Relaxed crystal structures

Co2NiSi6 (Immm), relaxed in r2SCAN:
{"group": "Immm", "cell": {"a": 3.76, "b": 11.308, "c": 5.332}, "sites": [["Ni", "2a", 0, 0, 0], ["Co", "4g", 0, 0.3338, 0], ["Si", "4j", 0.5, 0, 0.254], ["Si", "8l", 0, 0.1687, 0.2515]]}

Ni2ZnGe (Fm-3m), relaxed in HSE06:
{"group": "Fm-3m", "cell": {"a": 5.75}, "sites": [["Ni", "8c", 0.25, 0.25, 0.25], ["Ge", "4a", 0, 0, 0], ["Zn", "4b", 0.5, 0.5, 0.5]]}

Ni2AlSi (P63/mmc), relaxed in r2SCAN:
{"group": "P6_3/mmc", "cell": {"a": 3.826, "c": 7.564}, "sites": [["Ni", "4f", "1/3", "2/3", 0.5831], ["Al", "2c", "1/3", "2/3", 0.25], ["Si", "2a", 0, 0, 0]]}

Ni3Ga2Al (P1), relaxed in r2SCAN:
{"group": "P1", "cell": {"a": 4.592, "b": 4.597, "c": 13.791, "alpha": 89.95, "beta": 89.94, "gamma": 89.88}, "sites": [["Ni", "1a", 0, 0, 0], ["Ni", "1a", 0.0008, 0.9976, 0.3334], ["Ni", "1a", 0.2081, 0.2885, 0.8341], ["Ni", "1a", 0.2116, 0.2858, 0.1662], ["Ni", "1a", 0.2137, 0.2862, 0.499], ["Ni", "1a", 0.4962, 0.7846, 0.763], ["Ni", "1a", 0.4995, 0.787, 0.4289], ["Ni", "1a", 0.5008, 0.7884, 0.0949], ["Ni", "1a", 0.7093, 0.4998, 0.9291], ["Ni", "1a", 0.7102, 0.4961, 0.5954], ["Ni", "1a", 0.7124, 0.4988, 0.2618], ["Ni", "1a", 0.9968, 0.9982, 0.6664], ["Ga", "1a", 0.0108, 0.8027, 0.8309], ["Ga", "1a", 0.0159, 0.7964, 0.1623], ["Ga", "1a", 0.1943, 0.4865, 0.662], ["Ga", "1a", 0.5105, 0.9811, 0.5991], ["Ga", "1a", 0.5113, 0.9874, 0.2673], ["Ga", "1a", 0.6937, 0.2962, 0.7672], ["Ga", "1a", 0.698, 0.3018, 0.0985], ["Ga", "1a", 0.704, 0.3028, 0.4326], ["Al", "1a", 0.0121, 0.7976, 0.4959], ["Al", "1a", 0.2009, 0.4868, 0.3291], ["Al", "1a", 0.1999, 0.4891, 0.9958], ["Al", "1a", 0.509, 0.9889, 0.9335]]}
